Relaxed crystal structures

SrMgGa4 (P6/mmm), relaxed in r2SCAN:
{"group": "P6/mmm", "cell": {"a": 4.531, "c": 7.173}, "sites": [["Sr", "1a", 0, 0, 0], ["Mg", "1b", 0, 0, 0.5], ["Ga", "4h", "1/3", "2/3", 0.3023]]}

CaNiGa4 (Cmcm), relaxed in r2SCAN:
{"group": "Cmcm", "cell": {"a": 4.069, "b": 15.336, "c": 6.575}, "sites": [["Ca", "4c", 0, 0.3783, 0.25], ["Ni", "4c", 0, 0.7234, 0.25], ["Ga", "4a", 0, 0, 0], ["Ga", "4c", 0, 0.5714, 0.25], ["Ga", "8f", 0, 0.1874, 0.0526]]}

CaZnGa4 (Cmcm), relaxed in r2SCAN:
{"group": "Cmcm", "cell": {"a": 4.154, "b": 16.179, "c": 6.731}, "sites": [["Ca", "4c", 0, 0.384, 0.25], ["Zn", "4c", 0, 0.7337, 0.25], ["Ga", "4a", 0, 0, 0], ["Ga", "4c", 0, 0.5702, 0.25], ["Ga", "8f", 0, 0.1718, 0.0569]]}

PtCuGa4 (P4/mmm), relaxed in r2SCAN:
{"group": "P4/mmm", "cell": {"a": 4.141, "c": 5.829}, "sites": [["Pt", "1a", 0, 0, 0], ["Cu", "1d", 0.5, 0.5, 0.5], ["Ga", "4i", 0, 0.5, 0.2593]]}

CaPtGa4 (Cmcm), relaxed in r2SCAN:
{"group": "Cmcm", "cell": {"a": 4.256, "b": 15.475, "c": 6.731}, "sites": [["Ca", "4c", 0, 0.3726, 0.25], ["Pt", "4c", 0, 0.72, 0.25], ["Ga", "4a", 0, 0, 0], ["Ga", "4c", 0, 0.5599, 0.25], ["Ga", "8f", 0, 0.1785, 0.0494]]}

CaZnGa4 (P6/mmm), relaxed in r2SCAN:
{"group": "P6/mmm", "cell": {"a": 4.465, "c": 6.628}, "sites": [["Ca", "1a", 0, 0, 0], ["Zn", "1b", 0, 0, 0.5], ["Ga", "4h", "1/3", "2/3", 0.2893]]}

CoGa4Al (I4/mcm), relaxed in r2SCAN:
{"group": "I4/mcm", "cell": {"a": 6.275, "c": 9.338}, "sites": [["Co", "4a", 0, 0, 0.25], ["Ga", "16l", 0.1553, 0.6553, 0.1439], ["Al", "4c", 0, 0, 0]]}

SrIrGa4 (Pmma), relaxed in r2SCAN:
{"group": "Pmma", "cell": {"a": 7.87, "b": 4.097, "c": 7.264}, "sites": [["Sr", "2e", 0.25, 0, 0.3832], ["Ir", "2e", 0.25, 0, 0.816], ["Ga", "2a", 0, 0, 0], ["Ga", "2f", 0.25, 0.5, 0.0545], ["Ga", "4j", 0.0681, 0.5, 0.6998]]}
